Relaxed point defects in La3CuSiSe7 (P63)

Each is one defect in a periodic cell, named by the atoms that it adds and removes. Nearby atoms may have rearranged, and its site needn't be the most stable one. Unless it was free, the lattice is the bulk crystal's, which may come from another functional.

One Se vacancy (Cu4La12Se27Si4, charge +2), loosely relaxed in r2SCAN:
47
Lattice="5.3873 -9.3311 0 -5.3873 -9.3311 0 0 0 -12.2711" pbc="T T T"
Se 3.187 -8.532 -12.185
Se -3.567 -7.796 -12.194
Cu -5.369 -9.354 -12.077
Se 0.413 -2.369 -12.128
Se 1.73 -13.78 -10.674
Se 0.331 -10.326 -10.682
Se -0.03 -6.198 -10.563
Si 1.139 -11.998 -9.429
Cu -0.001 -18.64 -9.175
Se -0.458 -16.313 -9.182
Se -3.233 -10.295 -9.177
La 2.135 -8.07 -9.24
La -2.795 -7.228 -9.187
La 0.343 -3.396 -9.153
Se 3.319 -10.909 -9.044
Se 1.939 -5.43 -7.615
Se 0.067 -12.426 -7.531
Se -0.361 -8.331 -7.541
Se -1.724 -4.933 -7.492
Si -0.02 -6.234 -6.687
La -0.544 -15.364 -6.15
La -2.269 -10.528 -6.149
Se 3.131 -8.493 -6.059
Se -3.599 -7.863 -6.09
Se 0.342 -2.355 -6.082
La 2.721 -11.458 -5.974
Cu 5.339 -9.354 -6.029
Se -1.998 -13.229 -4.569
Se 1.587 -13.779 -4.415
Se 0.266 -10.359 -4.383
Se 0.014 -6.221 -4.443
Si -0.084 -12.466 -3.567
La 2.233 -8.121 -3.079
La -2.783 -7.191 -3.114
La 0.57 -3.342 -3.11
Se -0.397 -16.323 -2.963
Se 3.568 -10.83 -3.005
Se -3.183 -10.154 -2.984
Cu -0.004 -18.653 -2.918
Se -1.626 -4.892 -1.479
Se -0.325 -8.299 -1.39
Se 1.99 -5.421 -1.36
Se -0.117 -12.492 -1.29
Si -0.004 -6.202 -0.549
La 2.803 -11.479 -0.168
La -0.549 -15.404 -0.06
La -2.28 -10.414 -0.077

One Se vacancy (Cu4La12Se27Si4, charge +1, atomic moments summing to 0.6 μB), loosely relaxed in r2SCAN:
47
Lattice="5.3873 -9.3311 0 -5.3873 -9.3311 0 0 0 -12.2711" pbc="T T T"
Se 3.198 -8.526 -12.196
Se -3.561 -7.796 -12.208
Cu -5.355 -9.361 -12.089
Se 0.467 -2.371 -12.146
Se 1.688 -13.795 -10.642
Se 0.367 -10.377 -10.601
Se 0.005 -6.187 -10.569
Si 1.043 -12.093 -9.251
Se -0.429 -16.285 -9.182
Se -3.144 -10.245 -9.198
Cu -5.329 -9.29 -9.185
La 2.184 -8.101 -9.236
La -2.792 -7.2 -9.204
La 0.408 -3.322 -9.161
Se 3.557 -10.781 -9.13
Se -0.36 -12.592 -7.554
Se 1.935 -5.432 -7.607
Se -0.363 -8.32 -7.546
Se -1.709 -4.913 -7.539
Si -0.021 -6.228 -6.697
La -0.584 -15.367 -6.144
La 2.662 -11.481 -6.148
La -2.294 -10.539 -6.146
Se 3.11 -8.52 -6.063
Se -3.613 -7.855 -6.087
Se 0.315 -2.354 -6.062
Cu 5.328 -9.353 -6.023
Se 1.585 -13.766 -4.458
Se -2.022 -13.238 -4.5
Se 0.27 -10.37 -4.428
Se -0.003 -6.21 -4.449
Si -0.078 -12.463 -3.573
La 2.235 -8.146 -3.083
La -2.786 -7.188 -3.118
La 0.545 -3.324 -3.094
Se -0.396 -16.32 -2.963
Se 3.555 -10.828 -3.001
Se -3.172 -10.145 -2.971
Cu 5.384 -9.325 -2.922
Se -1.636 -4.894 -1.458
Se -0.32 -8.301 -1.392
Se 1.99 -5.429 -1.384
Se -0.079 -12.475 -1.292
Si 0.004 -6.2 -0.549
La 2.817 -11.48 -0.08
La -0.536 -15.397 -0.042
La -2.229 -10.398 -0.036

One La vacancy (Cu4La11Se28Si4, charge -3), loosely relaxed in r2SCAN:
47
Lattice="5.3873 -9.3311 0 -5.3873 -9.3311 0 0 0 -12.2711" pbc="T T T"
La 2.775 -11.474 -12.231
La -2.236 -10.515 -12.228
Se 3.134 -8.572 -12.221
Se -3.55 -7.863 -12.157
Se 0.391 -2.356 -12.187
Cu 5.376 -9.323 -12.123
Se -1.947 -13.262 -10.693
Se 1.676 -13.745 -10.593
Se 0.333 -10.372 -10.557
Se -0.016 -6.208 -10.612
Si -0.025 -12.507 -9.769
La 2.32 -8.108 -9.33
La -2.836 -7.148 -9.305
La 0.634 -3.331 -9.277
Se 3.605 -10.823 -9.096
Se -3.161 -10.134 -9.061
Cu 0.014 -18.634 -8.971
Se -0.361 -16.309 -8.954
Se -0.315 -8.291 -7.625
Se 1.979 -5.473 -7.575
Se -1.614 -4.889 -7.593
Se -0.011 -12.458 -7.49
Si 0.003 -6.232 -6.698
La 2.802 -11.474 -6.154
La -0.548 -15.381 -6.067
La -2.225 -10.495 -6.136
Cu -5.382 -9.337 -5.977
Se 3.143 -8.543 -6.05
Se -3.524 -7.834 -5.993
Se 0.413 -2.355 -6.049
Se 1.632 -13.737 -4.486
Se -1.94 -13.167 -4.484
Se 0.364 -10.317 -4.545
Se -0.014 -6.244 -4.451
Si 0.021 -12.368 -3.579
La 0.572 -3.379 -3.054
Se -0.451 -16.362 -3.05
Se 3.582 -10.893 -3.004
Se -3.176 -10.177 -2.962
La 2.264 -8.175 -2.986
Cu -0.012 -0.02 -3.001
La -2.933 -7.188 -2.936
Se 0.033 -12.28 -1.369
Se -0.371 -8.301 -1.429
Se 1.968 -5.492 -1.439
Se -1.672 -4.89 -1.443
Si -0.001 -6.203 -0.604

One La vacancy (Cu4La11Se28Si4, charge -2, atomic moments summing to 0.8 μB), relaxed in r2SCAN:
47
Lattice="5.3873 -9.3311 0 -5.3873 -9.3311 0 0 0 -12.2711" pbc="T T T"
La 2.723 -11.514 -12.256
La -2.173 -10.522 -12.239
Se 3.098 -8.594 -12.227
Se -3.546 -7.868 -12.162
Se 0.382 -2.26 -12.191
Cu -0.043 -18.547 -12.128
Se -1.982 -13.254 -10.687
Se 1.677 -13.783 -10.603
Se 0.339 -10.404 -10.551
Se -0.012 -6.2 -10.603
Si -0.036 -12.541 -9.771
La 2.3 -8.104 -9.283
La -2.826 -7.147 -9.245
La 0.615 -3.341 -9.244
Se 3.595 -10.831 -9.126
Se -3.159 -10.147 -9.104
Se -0.37 -16.332 -8.959
Cu -5.374 -9.326 -8.951
Se -0.312 -8.297 -7.603
Se 1.986 -5.468 -7.561
Se -1.615 -4.881 -7.585
Se -0.02 -12.486 -7.502
Si 0.006 -6.227 -6.694
La 2.796 -11.481 -6.157
La -0.545 -15.371 -6.072
La -2.216 -10.5 -6.138
Se 3.146 -8.541 -6.053
Cu -5.381 -9.334 -5.983
Se -3.525 -7.832 -6.004
Se 0.419 -2.35 -6.05
Se 1.641 -13.748 -4.472
Se -1.948 -13.167 -4.476
Se 0.363 -10.319 -4.544
Se -0.004 -6.238 -4.448
Si 0.022 -12.375 -3.589
Se -0.441 -16.357 -3.066
La 0.58 -3.367 -3.066
Se 3.591 -10.881 -3.007
Se -3.168 -10.164 -2.964
La 2.262 -8.165 -3.016
La -2.904 -7.177 -2.975
Cu -0.002 -0.009 -3.024
Se 0.022 -12.331 -1.374
Se -0.352 -8.305 -1.424
Se 1.976 -5.474 -1.401
Se -1.657 -4.874 -1.423
Si 0.005 -6.206 -0.593

One Cu vacancy (Cu3La12Se28Si4, charge -1), loosely relaxed in r2SCAN:
47
Lattice="5.3873 -9.3311 0 -5.3873 -9.3311 0 0 0 -12.2711" pbc="T T T"
La -0.532 -15.417 -12.267
La 2.863 -11.415 -12.254
La -2.322 -10.487 -12.257
Se 3.103 -8.486 -12.161
Se -3.526 -7.797 -12.161
Se 0.41 -2.421 -12.17
Se 1.645 -13.753 -10.658
Se -1.946 -13.223 -10.667
Se 0.315 -10.356 -10.633
Se -0.003 -6.219 -10.584
Si 0.004 -12.442 -9.763
La 2.232 -8.151 -9.265
La -2.791 -7.189 -9.273
La 0.557 -3.335 -9.289
Se -0.395 -16.319 -9.091
Se 3.567 -10.835 -9.107
Se -3.178 -10.152 -9.092
Cu 5.381 -9.323 -8.966
Se -0.338 -8.309 -7.56
Se 1.96 -5.465 -7.591
Se -1.637 -4.893 -7.591
Se 0.008 -12.444 -7.508
Si -0.005 -6.221 -6.691
La -0.55 -15.343 -6.146
La 2.8 -11.464 -6.142
La -2.244 -10.512 -6.138
Se 3.163 -8.506 -6.023
Se -3.56 -7.828 -6.025
Se 0.392 -2.346 -6.026
Cu 0 -0.005 -5.974
Se 1.637 -13.769 -4.501
Se -1.966 -13.207 -4.517
Se 0.338 -10.36 -4.482
Se -0.007 -6.206 -4.44
Si -0.003 -12.445 -3.603
Se -0.403 -16.319 -2.968
Se 3.566 -10.839 -2.971
Se -3.173 -10.15 -2.964
Cu 5.381 -9.323 -2.969
La 2.234 -8.156 -3.02
La -2.805 -7.19 -3.017
La 0.566 -3.324 -3.029
Se -1.633 -4.876 -1.453
Se 0.002 -12.448 -1.36
Se -0.362 -8.309 -1.432
Se 1.982 -5.487 -1.444
Si -0.004 -6.221 -0.566

One Si vacancy (Cu4La12Se28Si3, charge -4), relaxed in r2SCAN:
47
Lattice="5.3873 -9.3311 0 -5.3873 -9.3311 0 0 0 -12.2711" pbc="T T T"
Se 3.209 -8.431 -12.209
Se -3.524 -7.91 -12.216
Se 0.294 -2.342 -12.222
La -0.47 -15.176 -12.059
La -2.15 -10.651 -12.055
Cu -0.005 -0.008 -12.142
La 2.609 -11.482 -12.039
Se 1.824 -13.901 -10.654
Se -2.162 -13.298 -10.667
Se -0.001 -6.223 -10.651
Se 0.344 -10.15 -10.619
La -2.78 -7.124 -9.35
La 0.614 -3.376 -9.357
La 2.167 -8.18 -9.341
Se -0.392 -16.324 -9.08
Se 3.568 -10.835 -9.094
Se -3.18 -10.151 -9.079
Cu 5.383 -9.326 -9.051
Se -0.347 -8.311 -7.569
Se 1.961 -5.481 -7.613
Se -1.633 -4.893 -7.616
Se 0.011 -12.437 -7.4
Si -0.006 -6.223 -6.726
La -0.444 -15.18 -6.218
La 2.614 -11.45 -6.197
La -2.171 -10.665 -6.201
Se 3.175 -8.472 -6.015
Se -3.539 -7.85 -6.018
Se 0.359 -2.351 -6.023
Cu 0 -0.004 -5.975
Se -0.005 -6.208 -4.476
Se 1.689 -13.761 -4.404
Se -1.984 -13.25 -4.418
Se 0.298 -10.324 -4.385
Si -0.002 -12.446 -3.593
La 2.285 -8.133 -3.062
La -2.797 -7.244 -3.058
La 0.509 -3.311 -3.076
Se -0.364 -16.3 -2.938
Se 3.532 -10.822 -2.948
Se -3.173 -10.196 -2.938
Cu 5.383 -9.326 -2.907
Se -0.321 -8.314 -1.487
Se 1.954 -5.468 -1.517
Se -1.639 -4.915 -1.516
Se 0.001 -12.446 -1.336
Si -0.004 -6.229 -0.627

One Si vacancy (Cu4La12Se28Si3, charge -3, atomic moments summing to 0.7 μB), relaxed in r2SCAN:
47
Lattice="5.3873 -9.3311 0 -5.3873 -9.3311 0 0 0 -12.2711" pbc="T T T"
Cu 5.339 -9.358 -12.151
Se 3.163 -8.466 -12.179
Se -3.567 -7.923 -12.205
Se 0.3 -2.357 -12.221
La -0.482 -15.171 -12.066
La 2.661 -11.547 -12.082
La -2.209 -10.668 -12.104
Se -2.151 -13.265 -10.655
Se 1.814 -13.894 -10.65
Se 0.355 -10.185 -10.6
Se 0.018 -6.236 -10.633
La 2.205 -8.144 -9.279
La -2.777 -7.111 -9.333
La 0.615 -3.376 -9.339
Se -0.385 -16.32 -9.084
Se 3.563 -10.828 -9.108
Se -3.173 -10.14 -9.099
Cu 5.384 -9.326 -9.055
Se -0.338 -8.309 -7.564
Se 1.969 -5.467 -7.592
Se -1.628 -4.887 -7.601
Se 0.018 -12.371 -7.467
Si -0.002 -6.22 -6.716
La -0.454 -15.199 -6.231
La 2.656 -11.439 -6.195
La -2.186 -10.618 -6.198
Se 3.182 -8.466 -6.018
Se -3.543 -7.843 -6.022
Se 0.367 -2.348 -6.032
Cu 0.002 -0.003 -5.979
Se -1.965 -13.239 -4.458
Se -0.004 -6.219 -4.464
Se 1.667 -13.753 -4.441
Se 0.303 -10.326 -4.404
Si -0.002 -12.438 -3.59
La 2.277 -8.139 -3.06
La -2.804 -7.251 -3.053
La 0.512 -3.318 -3.091
Se 3.536 -10.826 -2.956
Se -0.374 -16.303 -2.928
Se -3.177 -10.197 -2.941
Cu 5.38 -9.325 -2.91
Se 1.96 -5.469 -1.509
Se -1.63 -4.925 -1.512
Se -0.322 -8.34 -1.426
Se -0.002 -12.439 -1.331
Si 0.005 -6.234 -0.61

One interstitial Se atom (Cu4La12Se29Si4, charge -2), loosely relaxed in r2SCAN:
49
Lattice="5.3873 -9.3311 0 -5.3873 -9.3311 0 0 0 -12.2711" pbc="T T T"
La 2.752 -11.463 -12.211
La -2.323 -10.401 -12.245
Se 3.048 -8.504 -12.163
Se -3.69 -7.739 -12.239
Cu 5.292 -9.278 -12.136
Se 0.357 -2.277 -12.136
Se 1.474 -13.745 -10.675
Se 0.272 -10.367 -10.654
Se -2.09 -13.166 -10.615
Se 0.04 -6.079 -10.593
Si -0.12 -12.418 -9.722
La -2.99 -7.089 -9.313
Se -3.263 -10.04 -9.199
La 2.099 -8.176 -9.158
Se -0.595 -16.265 -9.149
Se 3.481 -10.857 -9.114
Cu 5.254 -9.277 -9.089
La 0.56 -3.258 -9.115
Se -0.582 -8.198 -7.98
Se -1.769 -4.831 -7.817
Se -0.069 -12.402 -7.483
Se 1.745 -5.518 -7.42
Si -0.307 -6.187 -6.556
Cu 5.31 -9.201 -6.211
Se -3.72 -7.633 -6.186
Se 0.556 -2.114 -6.167
La -0.789 -15.332 -6.133
La -2.086 -10.169 -6.125
Se 3.037 -8.602 -6.054
La 2.951 -11.7 -5.966
Se -0.328 -7.792 -4.856
Se -0.908 -4.787 -4.675
Se -2.191 -13.157 -4.562
Se 1.377 -13.856 -4.481
Se 0.361 -10.593 -4.364
Si -0.236 -12.597 -3.554
La -2.723 -6.967 -3.204
La 2.133 -8.22 -3.073
Se -0.538 -16.275 -2.99
Se -3.163 -9.949 -2.989
Se 3.543 -10.789 -2.897
La 0.605 -3.1 -2.95
Cu -0.039 -18.565 -2.849
Se 1.881 -5.47 -1.569
Se -0.18 -12.497 -1.311
Se -0.417 -8.237 -1.329
Se -1.715 -4.792 -1.319
Si -0.048 -6.134 -0.542
La -0.713 -15.322 -0.034

One interstitial Se atom (Cu4La12Se29Si4, charge -1, atomic moments summing to 0.7 μB), loosely relaxed in r2SCAN:
49
Lattice="5.3873 -9.3311 0 -5.3873 -9.3311 0 0 0 -12.2711" pbc="T T T"
La 2.743 -11.466 -12.221
La -2.314 -10.404 -12.236
Se 3.057 -8.507 -12.169
Se -3.684 -7.74 -12.244
Cu 5.298 -9.276 -12.136
Se 0.356 -2.274 -12.137
Se 1.48 -13.747 -10.68
Se -2.085 -13.161 -10.633
Se 0.269 -10.358 -10.644
Se 0.001 -6.124 -10.592
Si -0.117 -12.418 -9.731
La -2.979 -7.116 -9.316
Se -3.271 -10.064 -9.161
La 2.106 -8.18 -9.172
La 0.541 -3.278 -9.154
Se -0.579 -16.28 -9.139
Se 3.476 -10.863 -9.117
Cu 5.252 -9.292 -9.072
Se -0.568 -8.24 -7.89
Se -1.778 -4.854 -7.811
Se -0.091 -12.404 -7.492
Se 1.776 -5.51 -7.459
Si -0.26 -6.202 -6.633
Cu 5.29 -9.221 -6.151
La -0.774 -15.314 -6.149
La -2.198 -10.24 -6.125
Se 3.025 -8.584 -6.053
Se -3.727 -7.662 -6.138
Se 0.479 -2.158 -6.149
La 2.893 -11.649 -6.02
Se -0.285 -7.612 -4.736
Se -0.78 -4.858 -4.695
Se -2.185 -13.139 -4.556
Se 1.38 -13.806 -4.492
Se 0.351 -10.494 -4.447
Si -0.229 -12.513 -3.589
La -2.825 -6.985 -3.142
Se -0.524 -16.272 -2.989
Se -3.161 -9.95 -2.993
La 2.184 -8.227 -3.026
Cu -0.043 -18.575 -2.895
Se 3.553 -10.817 -2.926
La 0.636 -3.106 -2.902
Se 1.892 -5.481 -1.538
Se -0.422 -8.253 -1.353
Se -1.7 -4.801 -1.352
Se -0.162 -12.443 -1.347
Si -0.054 -6.158 -0.547
La -0.707 -15.308 -0.023

One interstitial La atom (Cu4La13Se28Si4, charge +3), loosely relaxed in r2SCAN:
49
Lattice="5.3873 -9.3311 0 -5.3873 -9.3311 0 0 0 -12.2711" pbc="T T T"
La -0.51 -15.229 -12.259
La 2.754 -11.398 -12.243
La -2.202 -10.471 -12.197
Se 3.16 -8.42 -12.195
Se -3.519 -7.735 -12.183
Se 0.382 -2.248 -12.004
Cu 0.003 -18.494 -11.946
Se 1.691 -13.697 -10.618
Se -1.959 -13.148 -10.627
Se 0.354 -10.276 -10.598
Se 0.03 -6.092 -10.532
Si 0.025 -12.381 -9.806
Cu -5.288 -9.195 -9.406
La 2.252 -8.036 -9.267
La -2.735 -7.1 -9.232
La 0.599 -3.29 -9.164
Se -0.367 -16.221 -9.146
Se 3.556 -10.771 -9.128
Se -3.112 -10.077 -9.107
Se -0.301 -8.264 -7.62
Se -0.031 -12.402 -7.542
Se 1.995 -5.431 -7.534
Se -1.61 -4.827 -7.54
Cu 4.76 -9.872 -7.245
Si 0.013 -6.204 -6.71
La -0.524 -15.187 -6.232
La 2.562 -11.543 -6.203
La -2.076 -10.426 -6.242
Se 3.134 -8.48 -6.111
Se 0.477 -2.33 -6.109
Se -3.437 -7.693 -6.023
Se -1.935 -13.104 -4.576
La 0.06 -18.541 -4.456
Se 1.632 -13.738 -4.464
Se 0.364 -10.292 -4.428
Se 0.008 -6.335 -4.448
Si 0 -12.389 -3.569
La 0.602 -3.615 -3.275
Se -0.432 -16.125 -2.958
Se 3.544 -10.853 -2.916
Se -3.069 -10.175 -2.857
La 2.166 -8.059 -2.935
La -2.7 -7.036 -2.948
Cu 0.219 -1.13 -1.774
Se 2.011 -5.372 -1.401
Se -1.559 -4.766 -1.42
Se 0.005 -12.385 -1.334
Se -0.328 -8.218 -1.317
Si 0.04 -6.117 -0.494

One interstitial La atom (Cu4La13Se28Si4, charge +2, atomic moments summing to 0.5 μB), loosely relaxed in r2SCAN:
49
Lattice="5.3873 -9.3311 0 -5.3873 -9.3311 0 0 0 -12.2711" pbc="T T T"
La 2.755 -11.39 -12.265
La -2.197 -10.465 -12.204
Se 3.165 -8.418 -12.183
Se -3.511 -7.747 -12.155
Se 0.381 -2.252 -11.986
Cu 0.002 -18.5 -11.936
Se 1.689 -13.691 -10.632
Se -1.947 -13.155 -10.639
Se 0.367 -10.279 -10.607
Se 0.031 -6.09 -10.538
Si 0.028 -12.38 -9.798
Cu -5.29 -9.195 -9.395
La 2.255 -8.033 -9.258
Se -0.362 -16.217 -9.153
La -2.735 -7.1 -9.22
La 0.597 -3.29 -9.153
Se 3.563 -10.765 -9.112
Se -3.111 -10.08 -9.113
Se -0.302 -8.275 -7.617
Se -0.015 -12.394 -7.53
Se 1.998 -5.421 -7.548
Se -1.619 -4.826 -7.549
Cu 4.774 -9.857 -7.216
Si 0.012 -6.205 -6.72
La -0.531 -15.194 -6.218
La 2.592 -11.512 -6.165
La -2.105 -10.431 -6.228
Se 3.114 -8.447 -6.115
Se -3.436 -7.688 -6.051
Se 0.489 -2.352 -6.115
Se -1.938 -13.112 -4.571
Se 1.636 -13.736 -4.478
Se -0.007 -6.343 -4.455
La 0.055 -18.53 -4.433
Se 0.352 -10.284 -4.422
Si 0.004 -12.391 -3.583
La 0.591 -3.627 -3.288
Se -0.415 -16.092 -2.95
La 2.218 -8.006 -2.986
La -2.74 -7.071 -2.95
Se 3.529 -10.875 -2.924
Se -3.082 -10.215 -2.831
Cu 0.188 -1.159 -1.76
Se 2.012 -5.366 -1.395
Se -1.58 -4.772 -1.416
Se 0.008 -12.372 -1.341
Se -0.31 -8.23 -1.33
Si 0.03 -6.125 -0.507
La -0.5 -15.231 -0.028

One interstitial Cu atom (Cu5La12Se28Si4, charge +1), relaxed in r2SCAN:
49
Lattice="5.3873 -9.3311 0 -5.3873 -9.3311 0 0 0 -12.2711" pbc="T T T"
La -0.472 -15.409 -12.182
Se 3.196 -8.522 -12.207
Se -3.512 -7.858 -12.19
Se 0.406 -2.362 -12.205
Cu -5.356 -9.354 -12.147
Se 1.688 -13.77 -10.654
Se -1.92 -13.221 -10.675
Se 0.368 -10.36 -10.69
Se 0.004 -6.228 -10.601
Si 0.04 -12.435 -9.794
Se 3.582 -10.841 -9.152
La 2.257 -8.162 -9.242
La -2.743 -7.201 -9.23
La 0.58 -3.33 -9.243
Se -0.363 -16.329 -9.136
Se -3.149 -10.154 -9.144
Cu -5.372 -9.334 -9.042
Se -0.294 -8.315 -7.568
Se 2.002 -5.474 -7.632
Se -1.601 -4.897 -7.596
Se 0.043 -12.417 -7.549
Si 0.042 -6.219 -6.721
La -0.504 -15.343 -6.253
La 2.825 -11.449 -6.196
La -2.224 -10.46 -6.228
Se -3.535 -7.821 -6.077
Se 0.422 -2.338 -6.072
Cu -5.363 -9.335 -6.038
Se 3.198 -8.489 -6.047
Se -1.962 -13.166 -4.71
Se 1.678 -13.765 -4.572
Se 0.349 -10.315 -4.53
Se 0.063 -6.203 -4.462
Si 0.055 -12.416 -3.741
La 2.252 -8.149 -3.08
La -2.719 -7.211 -3.126
La 0.537 -3.323 -3.102
Se -0.332 -16.337 -2.98
Se 3.544 -10.846 -2.993
Se -3.165 -10.159 -3.002
Cu -0.002 -0.055 -2.884
Cu -1.473 -14.248 -2.678
Se -0.094 -12.534 -1.468
Se -1.652 -4.905 -1.472
Se -0.316 -8.34 -1.446
Se 1.956 -5.431 -1.354
Si -0.063 -6.262 -0.566
La 2.836 -11.477 -0.008
La -2.237 -10.535 -0.024

One interstitial Si atom (Cu4La12Se28Si5, charge +4), loosely relaxed in r2SCAN:
49
Lattice="5.3873 -9.3311 0 -5.3873 -9.3311 0 0 0 -12.2711" pbc="T T T"
La 2.754 -11.431 -12.268
Cu -0.008 -18.623 -12.153
La -0.579 -15.24 -12.182
Se 3.159 -8.462 -12.229
Se -3.593 -7.77 -12.248
Se 0.369 -2.286 -12.21
Se 0.292 -10.279 -10.65
Se 1.632 -13.701 -10.62
Se -2.002 -13.134 -10.596
Se -0.016 -6.124 -10.554
Si -0.014 -12.359 -9.788
La -2.755 -7.159 -9.353
La 2.146 -8.084 -9.333
Se -0.423 -16.247 -9.169
Cu 5.33 -9.245 -9.243
La 0.488 -3.317 -9.198
Se 3.52 -10.753 -9.068
Se -3.253 -10.097 -9.019
Se 1.912 -5.519 -7.578
Se 0.043 -12.287 -7.528
Se -0.386 -8.335 -7.51
Se -1.749 -4.947 -7.531
Cu 0.162 -0.32 -6.791
Si -0.062 -6.244 -6.674
La -0.552 -15.013 -6.384
La 2.762 -11.547 -6.146
La -2.165 -10.598 -6.132
Se 0.416 -2.504 -6.048
Se 3.339 -8.431 -5.887
Se -3.705 -7.841 -5.874
Si -0.119 -18.002 -4.637
Se 1.623 -13.788 -4.498
Se -1.953 -13.207 -4.498
Se 0.353 -10.345 -4.459
Se -0.01 -6.215 -4.42
Si 0.012 -12.436 -3.588
Se -0.424 -16.3 -3.059
La 0.573 -3.382 -3.07
Se 3.544 -10.814 -3.038
Se -3.116 -10.121 -3.011
La 2.07 -8.121 -2.957
La -2.652 -7.102 -2.95
Cu 0.045 -0.137 -2.522
Se 0.001 -12.439 -1.35
Se 1.99 -5.421 -1.411
Se -1.627 -4.806 -1.402
Se -0.365 -8.267 -1.301
Si 0.006 -6.142 -0.522
La -2.255 -10.516 -0.013

One interstitial Si atom (Cu4La12Se28Si5, charge +3, atomic moments summing to 0.7 μB), loosely relaxed in r2SCAN:
49
Lattice="5.3873 -9.3311 0 -5.3873 -9.3311 0 0 0 -12.2711" pbc="T T T"
La 2.754 -11.434 -12.254
La -2.256 -10.515 -12.267
La -0.568 -15.254 -12.217
Se 3.158 -8.46 -12.203
Se -3.584 -7.775 -12.213
Se 0.368 -2.305 -12.172
Cu -0.007 -18.63 -12.143
Se 1.633 -13.712 -10.617
Se -1.995 -13.148 -10.602
Se 0.297 -10.291 -10.623
Se -0.018 -6.146 -10.557
Si -0.013 -12.377 -9.774
Cu 5.335 -9.241 -9.339
La 2.165 -8.08 -9.296
La -2.77 -7.149 -9.306
Se -0.427 -16.241 -9.164
La 0.499 -3.318 -9.202
Se 3.529 -10.757 -9.074
Se -3.236 -10.097 -9.043
Se 1.923 -5.482 -7.568
Se 0.028 -12.319 -7.513
Se -0.376 -8.309 -7.51
Se -1.719 -4.91 -7.538
Cu -5.228 -9.598 -6.926
Si -0.049 -6.217 -6.666
La -0.569 -15.064 -6.31
La 2.762 -11.525 -6.13
La -2.169 -10.563 -6.128
Se 0.413 -2.434 -6.052
Se 3.288 -8.42 -5.932
Se -3.669 -7.805 -5.945
Si -0.095 -18.144 -4.716
Se 1.618 -13.776 -4.492
Se -1.968 -13.182 -4.495
Se 0.354 -10.334 -4.464
Se -0.018 -6.199 -4.415
Si 0.004 -12.424 -3.588
Se -0.423 -16.313 -3.055
La 0.555 -3.35 -3.051
Se 3.51 -10.84 -2.963
La 2.114 -8.123 -2.967
La -2.694 -7.13 -2.963
Se -3.104 -10.139 -2.947
Cu 0.027 -0.126 -2.536
Se 1.986 -5.424 -1.406
Se -1.637 -4.831 -1.402
Se -0.005 -12.434 -1.348
Se -0.358 -8.277 -1.323
Si 0.002 -6.161 -0.528

Se in place of one La atom (Cu4La11Se29Si4, charge +1), relaxed in r2SCAN:
48
Lattice="5.3873 -9.3311 0 -5.3873 -9.3311 0 0 0 -12.2711" pbc="T T T"
Cu -5.333 -9.387 -12.173
Se 3.275 -8.408 -12.16
Se -3.654 -7.711 -12.154
Se 0.434 -2.372 -12.182
Se -0.159 -15.486 -11.414
Se -1.896 -13.351 -10.688
Se 1.584 -13.863 -10.556
Se 0.34 -10.383 -10.616
Se -0.029 -6.218 -10.587
Si -0.069 -12.425 -9.692
La 2.176 -8.192 -9.271
Cu 0.056 -0.176 -9.328
Se 3.536 -10.942 -9.2
Se -3.077 -10.242 -9.177
La 0.572 -3.412 -9.217
Se -0.323 -16.495 -9.136
La -2.615 -7.285 -9.141
Se 2.008 -5.497 -7.586
Se -1.612 -4.917 -7.563
Se 0.001 -12.442 -7.465
Se -0.29 -8.349 -7.505
Si 0.038 -6.231 -6.67
Se 3.2 -8.511 -6.214
La 2.821 -11.458 -6.135
La -2.233 -10.501 -6.09
Cu -5.363 -9.331 -6.131
Se -3.572 -7.788 -6.139
Se 0.413 -2.342 -6.086
La -0.586 -15.284 -5.985
Se 1.642 -13.705 -4.481
Se 0.368 -10.281 -4.501
Se -1.95 -13.117 -4.433
Se 0 -6.206 -4.432
Si 0.036 -12.343 -3.561
Se -0.462 -16.3 -3.086
La -2.901 -7.109 -3.084
La 0.542 -3.329 -3.063
Se 3.553 -10.798 -2.997
Se -3.204 -10.092 -2.969
Cu 5.351 -9.282 -3.027
La 2.219 -8.087 -3.031
Se -0.464 -8.266 -1.382
Se 1.924 -5.457 -1.409
Se -1.718 -4.834 -1.423
Se 0.071 -12.358 -1.331
Si -0.052 -6.161 -0.59
La 2.821 -11.405 -0.051
La -2.196 -10.606 -0.06

Se in place of one La atom (Cu4La11Se29Si4, charge -1), loosely relaxed in r2SCAN:
48
Lattice="5.3873 -9.3311 0 -5.3873 -9.3311 0 0 0 -12.2711" pbc="T T T"
La 2.801 -11.482 -12.248
La -2.273 -10.505 -12.209
Se 3.083 -8.58 -12.204
Cu 5.285 -9.41 -12.093
Se -3.757 -7.842 -12.12
Se 0.403 -2.38 -12.147
Se 1.566 -13.847 -10.766
Se -2.03 -13.247 -10.74
Se 0.321 -10.404 -10.603
Se -0.027 -6.214 -10.574
Si -0.108 -12.52 -9.833
La 2.287 -8.097 -9.32
La -2.834 -7.15 -9.17
La 0.619 -3.332 -9.222
Se 3.572 -10.84 -9.091
Se -3.163 -10.107 -9.081
Se -0.375 -16.326 -8.964
Cu 5.379 -9.32 -8.962
Se 0.037 -12.504 -7.567
Se -0.31 -8.313 -7.569
Se 1.98 -5.477 -7.56
Se -1.621 -4.877 -7.562
Si 0.008 -6.233 -6.677
La -0.538 -15.353 -6.146
La 2.813 -11.45 -6.127
La -2.226 -10.49 -6.128
Se 0.418 -2.339 -6.023
Cu -5.38 -9.332 -5.882
Se 3.17 -8.497 -5.9
Se -3.536 -7.829 -5.944
Se 1.633 -13.765 -4.484
Se -1.96 -13.206 -4.532
Se 0.345 -10.339 -4.477
Se -0.011 -6.227 -4.428
Si -0.007 -12.428 -3.644
Se 3.57 -10.881 -2.971
La 0.606 -3.368 -3.035
Se -0.432 -16.367 -2.93
Se -3.147 -10.145 -2.924
La 2.192 -8.178 -2.921
La -2.85 -7.114 -2.928
Cu 0 -0.046 -2.829
Se -0.05 -12.439 -1.383
Se -0.407 -8.301 -1.359
Se 2.022 -5.492 -1.407
Se -1.57 -4.868 -1.42
Se 0.43 -15.076 -0.783
Si 0.063 -6.197 -0.558
